Relaxed surfaces of AgGaSiS4 (I-4)

Miller indices refer to the conventional cell with roughly a = 5.7 Å, c = 9.9 Å. A slab's termination, or an adsorbate's site, needn't be the most stable one. Unless it was free, the lattice is the bulk crystal's, which may come from another functional.

A (101) slab (3 Ag, 3 Ga, 12 S and 3 Si atoms), relaxed in r2SCAN with the first 7 atoms held:
21
Lattice="5.7378 0 0 -2.8689 5.5149 0 0 0 27.5312" pbc="T T F"
S 4.286 2.774 12.1
Ga 0 1.038 12.448
S 1.669 4.685 13.011
Si 2.869 3.049 13.673
S 1.452 1.525 14.151
Ag 0 5.06 14.898
S -1.669 3.211 15.431
S 1.094 0.279 7.042
S 4.277 2.3 7.994
Ga -0.626 4.389 8.347
Si -0.217 0.699 8.647
S 1.399 4.552 9.226
Ag 2.813 2.558 10.116
S 1.068 0.764 10.352
S 1.414 5.304 16.953
Ga 2.868 3.624 17.435
S 1.722 1.702 17.82
Si 2.954 0.113 18.651
S -1.368 4.078 19.055
Ag -0.2 1.825 19.345
S 3.933 0.347 20.421

A (101) slab (3 Ag, 3 Ga, 12 S and 3 Si atoms), relaxed in r2SCAN with the first 7 atoms held:
21
Lattice="5.7378 0 0 -2.8689 5.5149 0 0 0 27.5312" pbc="T T F"
S 4.286 2.774 12.1
Ga 0 1.038 12.448
S 1.669 4.685 13.011
Si 2.869 3.049 13.673
S 1.452 1.525 14.151
Ag 0 5.06 14.898
S -1.669 3.211 15.431
S 1.108 0.178 7.069
S 4.31 2.209 7.959
Ga -0.599 4.29 8.361
Si -0.197 0.622 8.675
S 1.398 4.515 9.305
Ag 2.874 2.531 10.074
S 1.083 0.763 10.375
S 1.409 5.303 16.959
Ga 2.866 3.624 17.43
S 1.714 1.702 17.806
Si 2.943 0.118 18.651
S -1.376 4.078 19.056
Ag -0.2 1.814 19.334
S 3.905 0.38 20.427
